Relaxed point defects in Pd9Si2 (Pnma)

Each is one defect in a periodic cell, named by the atoms that it adds and removes. Nearby atoms may have rearranged, and its site needn't be the most stable one. Unless it was free, the lattice is the bulk crystal's, which may come from another functional.

One interstitial Si atom (Pd72Si17), relaxed in r2SCAN with the lattice free:
89
Lattice="9.1033 7.4859 -0.0278 -0.0291 -7.4859 9.499 18.1484 -14.9718 18.9423" pbc="T T T"
Pd 9.937 4.158 2.868
Pd 3.562 -0.363 3.762
Si 1.9 -1.874 4.308
Pd 9.618 1.874 4.405
Pd 12.251 1.879 5.347
Pd 5.547 -4.17 5.606
Pd 4.042 -1.874 6.266
Si 6.581 -1.874 6.378
Pd 8.151 0.486 6.41
Si 10.219 1.806 6.716
Si 5.708 -5.613 7.455
Si 11.141 -1.874 7.745
Pd 12.714 0.505 7.723
Pd 3.626 -4.235 7.783
Pd 8.628 -1.874 7.881
Pd 15.314 -0.438 8.25
Pd 6.207 -3.302 8.268
Pd 10.113 -4.15 8.568
Pd 10.113 0.402 8.568
Pd 7.722 -5.618 8.8
Pd 13.128 -1.874 9.082
Pd 5.087 -5.603 9.758
Pd 10.505 -1.874 10.091
Pd 8.064 -7.931 10.334
Pd 8.062 -3.318 10.309
Pd 2.88 -7.023 10.637
Pd 11.983 -4.21 10.609
Pd 9.543 -5.665 10.973
Pd 5.48 -7.966 11.142
Si 7.036 -5.596 11.149
Pd 14.584 -3.268 11.115
Si 12.604 -1.874 11.345
Si 7.885 -9.36 12.19
Pd 9.975 -7.982 12.496
Si 11.54 -5.666 12.496
Pd 19.078 -3.251 12.468
Pd 14.085 -5.653 12.619
Pd 7.389 -7.043 13.024
Pd 16.492 -4.19 12.996
Pd 12.636 -3.384 13.233
Pd 12.572 -7.912 13.303
Pd 5.874 -9.36 13.542
Pd 18.692 -5.621 13.876
Pd 8.508 -9.36 14.489
Pd 21.325 -5.626 14.818
Pd 14.605 -11.673 15.085
Pd 14.605 -7.046 15.085
Pd 10.714 -10.787 15.362
Pd 10.714 -7.932 15.362
Pd 19.788 -7.901 15.512
Pd 13.131 -9.36 15.747
Pd 8.122 -11.72 15.909
Si 15.697 -9.36 15.888
Pd 17.209 -6.991 15.882
Si 19.293 -5.554 16.188
Si 14.782 -13.106 16.926
Pd 12.684 -11.738 17.222
Pd 21.804 -6.999 17.226
Pd 17.735 -9.36 17.353
Si 20.265 -9.36 17.359
Pd 15.284 -10.795 17.749
Pd 24.384 -7.932 17.712
Pd 19.184 -11.699 18.054
Pd 19.184 -7.021 18.054
Pd 16.796 -13.102 18.272
Pd 22.223 -9.36 18.646
Pd 14.161 -13.116 19.229
Pd 19.523 -9.36 19.604
Pd 17.136 -15.401 19.78
Pd 17.138 -10.788 19.806
Pd 11.964 -14.555 20.115
Pd 21.067 -11.65 20.087
Pd 18.618 -13.055 20.445
Si 16.11 -13.123 20.62
Pd 23.661 -10.726 20.638
Pd 14.558 -15.479 20.666
Si 21.561 -9.36 20.935
Si 16.72 -16.846 21.58
Pd 18.982 -15.391 21.838
Si 20.614 -13.053 21.967
Pd 23.159 -13.066 22.09
Pd 16.443 -14.537 22.535
Pd 25.546 -11.669 22.507
Pd 21.646 -10.807 22.775
Pd 14.891 -16.846 23.099
Pd 17.577 -16.846 23.864
Pd 23.696 -14.55 24.548
Pd 19.758 -18.304 25.011
Pd 17.18 -19.214 25.381
